Relaxed structures: Pm-3m FeCo(110) on P63/mmc TaS2(0001)

6 cells of FeCo(110) on 7 of TaS2(0001), with [001] along [1-100]; the film is strained by +1.7% and −3.1% in the plane and +0.8% along its normal. The learned potential PET-MAD placed the film on the substrate, for up to three pairs of terminations. DFT then relaxed up to 6 Å on each side of the interface, with the rest of the substrate held and the rest of the film rigid, and the same atoms of each slab alone.

The strained slab of Pm-3m FeCo(110) alone (36 Co and 36 Fe atoms), relaxed in r2SCAN+rVV10:
72
Lattice="0 5.7538 0 -11.6268 -2.8769 0 0 0 24" pbc="T T F"
Fe -7.796 -0.305 6.995
Fe -3.92 -0.305 6.995
Fe -7.796 2.572 6.995
Fe -3.92 2.572 6.995
Fe -0.044 2.572 6.995
Fe -0.044 5.449 6.995
Co -9.733 -1.744 7.109
Co -9.733 1.133 7.109
Co -5.858 1.133 7.109
Co -1.982 1.133 7.109
Co -5.858 4.01 7.109
Co -1.982 4.01 7.109
Co -7.796 -1.744 9.019
Fe -9.733 -0.305 8.999
Fe -5.858 -0.305 8.999
Fe -1.982 -0.305 8.999
Co -7.796 1.133 9.019
Co -3.92 1.133 9.019
Co -0.044 1.133 9.019
Fe -9.733 2.572 8.999
Fe -5.858 2.572 8.999
Fe -1.982 2.572 8.999
Co -3.92 4.01 9.019
Co -0.044 4.01 9.019
Co -9.733 -1.744 11.014
Fe -7.796 -0.305 11.009
Fe -3.92 -0.305 11.009
Co -9.733 1.133 11.014
Co -5.858 1.133 11.014
Co -1.982 1.133 11.014
Fe -7.796 2.572 11.009
Fe -3.92 2.572 11.009
Fe -0.045 2.572 11.009
Co -5.858 4.01 11.014
Co -1.982 4.01 11.014
Fe -0.045 5.449 11.009
Co -7.796 -1.744 13.007
Fe -9.733 -0.305 13.007
Fe -5.858 -0.305 13.007
Fe -1.982 -0.305 13.007
Co -7.796 1.133 13.007
Co -3.92 1.133 13.007
Co -0.045 1.133 13.007
Fe -9.733 2.572 13.007
Fe -5.858 2.572 13.007
Fe -1.982 2.572 13.007
Co -3.92 4.01 13.007
Co -0.045 4.01 13.007
Co -9.733 -1.744 15.022
Fe -7.796 -0.305 15.022
Fe -3.92 -0.305 15.022
Co -9.733 1.133 15.022
Co -5.858 1.133 15.022
Co -1.982 1.133 15.022
Fe -7.796 2.572 15.022
Fe -3.92 2.572 15.022
Fe -0.045 2.572 15.022
Co -5.858 4.01 15.022
Co -1.982 4.01 15.022
Fe -0.045 5.449 15.022
Co -7.796 -1.744 17.037
Fe -9.733 -0.305 17.037
Fe -5.858 -0.305 17.037
Fe -1.982 -0.305 17.037
Co -7.796 1.133 17.037
Co -3.92 1.133 17.037
Co -0.045 1.133 17.037
Fe -9.733 2.572 17.037
Fe -5.858 2.572 17.037
Fe -1.982 2.572 17.037
Co -3.92 4.01 17.037
Co -0.045 4.01 17.037
